Relaxed structures: P63/mmc Mg(0001) on P213 CoSi(111)

4 cells of Mg(0001) on 1 of CoSi(111), with [1-210] along [10-1]; the film is strained by −1.5% and −1.5% in the plane and +0.8% along its normal. The learned potential PET-MAD placed the film on the substrate, for up to three pairs of terminations. DFT then relaxed up to 6 Å on each side of the interface, with the rest of the substrate held and the rest of the film rigid, and the same atoms of each slab alone.

The interface (Co20Mg20Si20), relaxed in r2SCAN+rVV10:
60
Lattice="6.1884 0 0 -3.0942 5.3593 0 0 0 38.4" pbc="T T F"
Si 3.09 1.792 7.124
Co 0.002 3.572 7.596
Si -0.565 1.494 8.077
Si 2.087 4.126 8.073
Si -1.516 5.104 8.078
Co 3.781 0.431 8.876
Co 1.577 1.873 8.877
Co 3.927 3.06 8.876
Si 0 3.574 9.723
Co 0.002 0 9.946
Si 2.127 0.552 10.643
Si 4.649 1.566 10.642
Si 2.508 3.244 10.642
Co 0.651 2.162 11.415
Co -1.548 3.713 11.414
Co 0.895 4.842 11.415
Si 0 0 12.217
Co 3.094 1.786 12.45
Si -0.967 2.345 13.161
Si 1.547 3.349 13.161
Si -0.58 5.025 13.161
Co 4.639 0.15 13.932
Co 0.904 1.267 13.932
Co 3.739 3.942 13.931
Si 3.095 1.787 14.748
Co -0.001 3.574 14.948
Si -0.578 1.467 15.701
Si 2.114 4.128 15.7
Si -1.537 5.128 15.7
Co 3.779 0.396 16.456
Co 1.546 1.893 16.452
Co 3.958 3.078 16.455
Si 0.002 3.575 17.197
Co 6.187 0.001 17.522
Si 2.082 0.565 18.315
Si 4.66 1.523 18.324
Si 2.541 3.275 18.323
Co 0.629 2.193 18.84
Co -1.51 3.724 18.838
Co 0.881 4.809 18.843
Mg -0.004 0.007 20.312
Mg -1.446 2.551 21.001
Mg 1.606 2.851 21.002
Mg -0.172 5.355 21
Mg 0.042 1.78 23.515
Mg 3.101 1.797 23.541
Mg -1.569 4.447 23.52
Mg 1.546 4.513 23.516
Mg -0.002 0.011 26.146
Mg 3.093 0.011 26.146
Mg -1.549 2.691 26.146
Mg 1.545 2.691 26.146
Mg 0 1.798 28.76
Mg 3.094 1.798 28.76
Mg -1.547 4.478 28.76
Mg 1.547 4.478 28.76
Mg -0.002 0.012 31.395
Mg 3.093 0.012 31.395
Mg -1.549 2.691 31.395
Mg 1.546 2.691 31.395

The strained slab of P63/mmc Mg(0001) alone (Mg20), relaxed in r2SCAN+rVV10:
20
Lattice="6.1884 0 0 -3.0942 5.3593 0 0 0 24" pbc="T T F"
Mg 0.003 0.021 6.753
Mg 3.1 0.022 6.756
Mg -1.541 2.699 6.76
Mg 1.554 2.7 6.766
Mg 0.008 1.806 9.391
Mg 3.102 1.807 9.397
Mg -1.54 4.486 9.388
Mg 1.556 4.486 9.391
Mg 0.01 0.019 11.997
Mg 3.104 0.019 11.997
Mg -1.537 2.699 11.997
Mg 1.557 2.699 11.997
Mg 0.012 1.806 14.611
Mg 3.106 1.806 14.611
Mg -1.535 4.486 14.611
Mg 1.559 4.486 14.611
Mg 0.01 0.019 17.247
Mg 3.104 0.019 17.247
Mg -1.537 2.699 17.247
Mg 1.557 2.699 17.247
